AuAl4Si (P4/mmm)

AuAl4Si was built from PtAl4Si (P4/mmm; itself a constructed crystal) by replacing Pt by Au.

Method
r2SCAN: meta-GGA DFT (our DFT code), gave the structure
PBEsol: plane-wave DFT (our DFT code), relaxed for itself
PET-OMat-S: machine-learned potential, relaxed for itself
SCAN+rVV10: meta-GGA DFT (VASP), relaxed for itself

Computing times, on virtual CPUs of a shared AMD EPYC server
Method | k-points | One run
r2SCAN (our DFT code) | 9×9×7 | 26 s on 1 CPU
r2SCAN (VASP) | 9×9×7 | not given
PBEsol (our DFT code) | 9×9×7 | 14 s on 1 CPU
SCAN+rVV10 (VASP) | 9×9×7 | not given
r2SCAN+rVV10 (VASP) | 9×9×7 | not given
HSE06 (our DFT code) | 7×7×6 | 33 s on 2 CPUs
PET-OMat-S | n/a | under 1 s on 1 CPU
One run is the wall time to compute the 6-atom cell from scratch, at fixed geometry with those k-points, plus any analysis of its bands, orbitals and charges, which differs between methods.

SCAN+rVV10 is the meta-GGA SCAN with nonlocal correlation for dispersion forces. The density of states is a broadened average over interpolated bands, and can be 20% or more from the value at the Fermi level itself.

Structure
The crystal is tetragonal (P4/mmm). Its primitive cell in POSCAR format:
AuAl4Si
1.0
4.4005 0 0
0 4.4005 0
0 0 5.5504
Al Si Au
4 1 1
Direct
0 0.5 0.2526
0 0.5 0.7474
0.5 0 0.2526
0.5 0 0.7474
0.5 0.5 0.5
0 0 0

Stability
At 0 K, r2SCAN finds no imaginary vibration at the zone centre.

Properties
Formation energy (eV/atom): r2SCAN gives −0.181, PBEsol gives −0.180, PET-OMat-S gives −0.175, SCAN+rVV10 gives −0.287
Volume per atom (Å³): r2SCAN gives 17.91, PBEsol gives 17.89, PET-OMat-S gives 18.19, SCAN+rVV10 gives 17.59
Bulk modulus (GPa): PBEsol gives 98, PET-OMat-S gives 90
Density of states at E_F (states/eV per atom): r2SCAN gives 0.23, PBEsol gives 0.28, SCAN+rVV10 gives 0.24
Shear modulus (GPa): PBEsol gives 45, PET-OMat-S gives 34
Debye temperature from elasticity (K): PBEsol gives 374, PET-OMat-S gives 329
Highest phonon at Γ (cm⁻¹): r2SCAN gives 399, PBEsol gives 393, PET-OMat-S gives 327

It has no band gap in r2SCAN. It has none in HSE06 either. RPA@r2SCAN in the program VASP has no result, as it didn't converge within the allowed steps.